Relaxed structures: Immm Nb3B4(001) on Pm-3m VIr3(110)

6 cells of Nb3B4(001) on 3 of VIr3(110), with [010] along [1-11]; the film is strained by −0.2% and −1.2% in the plane and +0.4% along its normal. The learned potential PET-MAD placed the film on the substrate, for up to three pairs of terminations. DFT then relaxed up to 6 Å on each side of the interface, with the rest of the substrate held and the rest of the film rigid, and the same atoms of each slab alone.

The interface (48 B, 45 Ir, 36 Nb and 15 V atoms), relaxed in r2SCAN+rVV10:
144
Lattice="3.7997 5.3735 0 -7.5993 5.3735 0 0 0 40.32" pbc="T T F"
Ir -3.801 5.37 7.088
Ir -0.002 5.37 7.088
Ir 3.798 5.37 7.088
V -3.798 2.692 7.178
V 0.002 2.692 7.178
V -3.798 8.066 7.178
Ir -1.9 1.35 8.222
Ir -1.901 4.021 8.222
Ir 1.899 4.021 8.222
Ir -5.7 6.723 8.222
Ir -1.9 6.723 8.222
Ir -1.9 9.394 8.222
Ir -3.8 2.687 9.642
Ir -0.001 2.687 9.642
V -7.597 5.374 9.646
V -3.798 5.374 9.646
V 0.002 5.374 9.646
Ir -3.8 8.06 9.642
Ir -5.7 4.031 10.98
Ir -1.9 4.031 10.98
Ir 1.899 4.031 10.98
Ir -5.7 6.715 10.978
Ir -1.9 6.715 10.978
Ir 1.899 6.715 10.978
Ir 0 0 12.328
V -3.8 2.687 12.328
V 0 2.687 12.328
Ir -3.8 5.373 12.328
Ir 0 5.373 12.328
V -3.8 8.06 12.328
Ir -1.9 1.343 13.671
Ir -5.699 4.03 13.671
Ir -1.9 4.03 13.671
Ir 1.9 4.03 13.671
Ir -5.699 6.717 13.671
Ir -1.9 6.717 13.671
Ir -3.797 2.69 14.968
Ir -0.008 2.685 15
Ir -3.801 8.058 15.004
V 0.002 0.021 15.066
V -3.797 5.401 15.091
V 0.005 5.38 15.103
Ir -5.698 4.063 16.27
Ir -1.911 4.07 16.329
Ir 1.898 6.687 16.262
Ir 1.878 4.024 16.372
Ir -5.703 6.718 16.378
Ir -1.871 6.708 16.357
Ir -3.813 10.695 17.594
Ir -3.807 5.379 17.679
Ir 0.02 5.392 17.736
V 0.017 2.792 17.758
V -3.76 8.088 17.78
V -3.81 2.7 17.902
Ir -1.875 1.424 18.883
Ir -5.661 4.025 18.9
Ir -1.881 3.978 18.971
Ir -1.974 6.798 19.039
Ir 2.054 3.946 19.096
Ir -6.459 6.684 19.469
Nb -0.063 7.94 20.94
Nb 0.411 3.46 21.044
Nb -4.407 7.033 20.978
Nb -2.001 5.233 21.135
Nb 2.407 6.077 21.152
Nb -2.667 9.686 21.158
B -6.731 6.596 21.834
B -4.196 4.789 21.934
B -4.878 9.221 21.899
B -1.72 2.965 21.981
B 0.194 5.691 21.952
B -2.277 7.492 21.957
B -0.419 2.088 22.803
B -2.972 3.867 22.824
B 1.446 4.746 22.817
B -5.459 5.707 22.772
B -1.029 6.608 22.824
B -3.591 8.342 22.831
Nb -3.27 6.136 23.741
Nb 1.155 7.012 23.748
Nb -5.803 7.901 23.707
Nb -1.361 8.826 23.742
Nb -3.897 10.596 23.736
Nb -0.74 4.324 23.753
B -5.484 5.687 24.643
B -0.411 2.088 24.651
B -2.958 3.882 24.662
B 1.477 4.77 24.653
B -1.05 6.578 24.663
B -3.592 8.363 24.658
B -1.686 2.987 25.611
B 2.745 3.884 25.601
B -4.22 4.786 25.606
B 0.216 5.677 25.614
B -6.747 6.573 25.6
B -2.316 7.473 25.616
Nb 0.532 3.438 26.361
Nb -2.002 5.229 26.361
Nb 2.431 6.125 26.361
Nb -4.535 7.021 26.361
Nb -0.102 7.916 26.361
Nb -2.635 9.707 26.361
Nb 0.848 1.199 28.197
Nb -1.685 2.99 28.197
Nb 2.748 3.886 28.197
Nb -4.218 4.782 28.197
Nb 0.214 5.677 28.197
Nb -2.319 7.468 28.197
B 0.53 3.438 28.932
B -2.003 5.23 28.932
B 2.43 6.125 28.932
B -4.536 7.021 28.932
B -0.103 7.916 28.932
B -2.636 9.708 28.932
B 1.795 2.543 29.885
B -0.738 4.334 29.885
B 3.695 5.23 29.885
B -3.271 6.125 29.885
B 1.162 7.021 29.885
B -1.371 8.812 29.885
Nb -0.42 2.095 30.789
Nb -2.953 3.887 30.789
Nb 1.48 4.782 30.789
Nb -5.486 5.678 30.789
Nb -1.053 6.573 30.789
Nb -3.586 8.365 30.789
B 1.795 2.542 31.697
B -0.738 4.333 31.697
B 3.695 5.228 31.697
B -3.271 6.124 31.697
B 1.162 7.019 31.697
B -1.371 8.811 31.697
B 0.529 3.437 32.637
B -2.004 5.228 32.637
B 2.429 6.123 32.637
B -4.537 7.019 32.637
B -0.104 7.915 32.637
B -2.637 9.706 32.637
Nb 0.847 1.199 33.349
Nb -1.686 2.99 33.349
Nb 2.746 3.886 33.349
Nb -4.22 4.781 33.349
Nb 0.213 5.677 33.349
Nb -2.32 7.468 33.349

The strained slab of Immm Nb3B4(001) alone (48 B and 36 Nb atoms), relaxed in r2SCAN+rVV10:
84
Lattice="3.7997 5.3735 0 -7.5993 5.3735 0 0 0 25.6" pbc="T T F"
Nb 0.543 3.516 6.701
Nb -1.99 5.308 6.701
Nb 2.443 6.203 6.701
Nb -4.523 7.099 6.701
Nb -0.09 7.994 6.701
Nb -2.623 9.785 6.701
B 0.86 1.277 7.398
B -1.673 3.068 7.398
B 2.76 3.964 7.398
B -4.206 4.859 7.398
B 0.226 5.755 7.398
B -2.307 7.546 7.398
B -0.407 2.173 8.311
B -2.94 3.964 8.311
B 1.493 4.86 8.311
B -5.473 5.755 8.311
B -1.04 6.651 8.311
B -3.573 8.442 8.311
Nb 1.809 2.621 9.256
Nb -0.724 4.412 9.256
Nb 3.709 5.307 9.256
Nb -3.257 6.203 9.256
Nb 1.176 7.099 9.256
Nb -1.357 8.89 9.256
B -0.407 2.173 10.172
B -2.94 3.964 10.172
B 1.493 4.86 10.172
B -5.473 5.755 10.172
B -1.04 6.651 10.172
B -3.573 8.442 10.172
B 0.86 1.277 11.119
B -1.674 3.068 11.119
B 2.759 3.964 11.119
B -4.207 4.86 11.119
B 0.226 5.755 11.119
B -2.307 7.546 11.119
Nb 0.543 3.516 11.882
Nb -1.99 5.307 11.882
Nb 2.443 6.203 11.882
Nb -4.523 7.099 11.882
Nb -0.09 7.994 11.882
Nb -2.623 9.785 11.882
Nb 0.859 1.277 13.718
Nb -1.674 3.068 13.718
Nb 2.759 3.964 13.718
Nb -4.207 4.859 13.718
Nb 0.226 5.755 13.718
Nb -2.307 7.546 13.718
B 0.542 3.516 14.454
B -1.991 5.308 14.454
B 2.442 6.203 14.454
B -4.524 7.099 14.454
B -0.091 7.994 14.454
B -2.624 9.786 14.454
B 1.807 2.621 15.407
B -0.726 4.412 15.407
B 3.706 5.308 15.407
B -3.26 6.203 15.407
B 1.173 7.099 15.407
B -1.36 8.89 15.407
Nb -0.408 2.173 16.31
Nb -2.941 3.965 16.31
Nb 1.491 4.86 16.31
Nb -5.474 5.756 16.31
Nb -1.042 6.651 16.31
Nb -3.575 8.443 16.31
B 1.807 2.62 17.218
B -0.726 4.411 17.218
B 3.707 5.306 17.218
B -3.259 6.202 17.218
B 1.173 7.097 17.218
B -1.36 8.889 17.218
B 0.541 3.515 18.159
B -1.992 5.306 18.159
B 2.441 6.201 18.159
B -4.526 7.097 18.159
B -0.093 7.993 18.159
B -2.626 9.784 18.159
Nb 0.858 1.277 18.87
Nb -1.675 3.068 18.87
Nb 2.758 3.964 18.87
Nb -4.208 4.859 18.87
Nb 0.225 5.755 18.87
Nb -2.308 7.546 18.87

The interface (48 B, 45 Ir, 36 Nb and 15 V atoms), relaxed in r2SCAN+rVV10:
144
Lattice="3.7997 5.3735 0 -7.5993 5.3735 0 0 0 40.32" pbc="T T F"
Ir -5.695 4.08 7.096
Ir -1.896 4.08 7.096
Ir 1.904 4.08 7.096
Ir -5.698 6.669 7.094
Ir -1.898 6.669 7.094
Ir 1.901 6.669 7.094
V -7.596 5.374 8.219
V -3.797 5.374 8.219
V 0.003 5.374 8.219
Ir -3.798 2.688 8.364
Ir 0.002 2.688 8.364
Ir -3.798 8.062 8.364
Ir -1.899 1.347 9.694
Ir -1.901 4.025 9.697
Ir 1.899 4.025 9.697
Ir -5.698 6.72 9.694
Ir -1.898 6.72 9.694
Ir -1.901 9.398 9.697
Ir 0.001 0.001 11.038
V -3.797 2.685 10.983
V 0.003 2.685 10.983
Ir -3.799 5.375 11.038
Ir 0.001 5.375 11.038
V -3.797 8.059 10.983
Ir -1.9 1.343 12.361
Ir -5.699 4.03 12.361
Ir -1.9 4.03 12.361
Ir 1.9 4.03 12.361
Ir -5.699 6.717 12.361
Ir -1.9 6.717 12.361
V 0 0 13.705
Ir -3.8 2.687 13.705
Ir 0 2.687 13.705
V -3.8 5.373 13.705
V 0 5.373 13.705
Ir -3.8 8.06 13.705
Ir -1.905 4.03 15.046
Ir -5.705 6.729 15.02
Ir -1.907 1.362 15.083
Ir 1.89 4.029 15.076
Ir -1.895 6.73 15.062
Ir -1.902 9.4 15.058
V -0.01 2.683 16.306
Ir -3.786 5.37 16.336
Ir -0.012 0.023 16.385
Ir -0.01 5.388 16.37
V -3.784 8.079 16.382
V -3.739 2.687 16.468
Ir -5.723 6.73 17.611
Ir -1.912 1.405 17.832
Ir -5.691 4.076 17.828
Ir -1.925 4.065 17.85
Ir 2 4.123 17.844
Ir -1.875 6.813 17.762
V -3.67 5.555 18.797
Ir 0.069 2.776 18.903
V 0.026 5.314 18.867
V -3.6 10.551 19.026
Ir -3.896 2.833 19.22
Ir -4.611 7.799 19.585
Nb -1.926 3.637 20.885
Nb -2.512 8.073 20.909
Nb 2.28 4.575 20.987
Nb 0.49 1.759 21.1
Nb -4.627 5.306 21.052
Nb -0.09 6.309 21.119
B -4.165 3.174 21.843
B -6.811 4.895 21.786
B -2.318 5.827 21.832
B -4.85 7.643 21.79
B -1.692 1.382 21.905
B 0.194 4.055 21.903
B 1.48 3.149 22.738
B -5.505 4.014 22.746
B -3.579 6.731 22.694
B -0.453 0.432 22.764
B -2.929 2.29 22.755
B -1.076 4.927 22.753
Nb -3.908 8.946 23.634
Nb -0.743 2.708 23.681
Nb -3.268 4.497 23.657
Nb 1.155 5.381 23.7
Nb -5.806 6.27 23.659
Nb -1.374 7.183 23.66
B -0.421 0.448 24.583
B -2.954 2.256 24.589
B 1.486 3.138 24.58
B -5.491 4.039 24.574
B -1.063 4.935 24.587
B -3.587 6.73 24.564
B -1.687 1.357 25.541
B -4.22 3.151 25.536
B 0.211 4.039 25.543
B -6.754 4.933 25.526
B -2.324 5.837 25.527
B -4.851 7.619 25.524
Nb 0.529 1.801 26.288
Nb -2.005 3.593 26.288
Nb 2.429 4.488 26.288
Nb -4.538 5.384 26.288
Nb -0.105 6.279 26.288
Nb -2.638 8.071 26.288
Nb -1.688 1.354 28.123
Nb -4.221 3.145 28.123
Nb 0.212 4.04 28.123
Nb -6.755 4.936 28.123
Nb -2.322 5.832 28.123
Nb -4.855 7.623 28.123
B 0.527 1.802 28.859
B -2.006 3.593 28.859
B 2.427 4.489 28.859
B -4.539 5.384 28.859
B -0.106 6.28 28.859
B -2.639 8.071 28.859
B -0.741 2.697 29.812
B -3.274 4.489 29.812
B 1.159 5.384 29.812
B -5.807 6.28 29.812
B -1.374 7.175 29.812
B -3.907 8.967 29.812
Nb -0.423 0.459 30.716
Nb -2.956 2.25 30.716
Nb 1.477 3.146 30.716
Nb -5.489 4.041 30.716
Nb -1.056 4.937 30.716
Nb -3.589 6.728 30.716
B -0.741 2.696 31.624
B -3.274 4.487 31.624
B 1.159 5.383 31.624
B -5.807 6.278 31.624
B -1.374 7.174 31.624
B -3.907 8.965 31.624
B 0.526 1.8 32.564
B -2.007 3.591 32.564
B 2.426 4.487 32.564
B -4.54 5.382 32.564
B -0.107 6.278 32.564
B -2.64 8.069 32.564
Nb -1.69 1.354 33.276
Nb -4.223 3.145 33.276
Nb 0.21 4.04 33.276
Nb -6.756 4.936 33.276
Nb -2.323 5.832 33.276
Nb -4.856 7.623 33.276
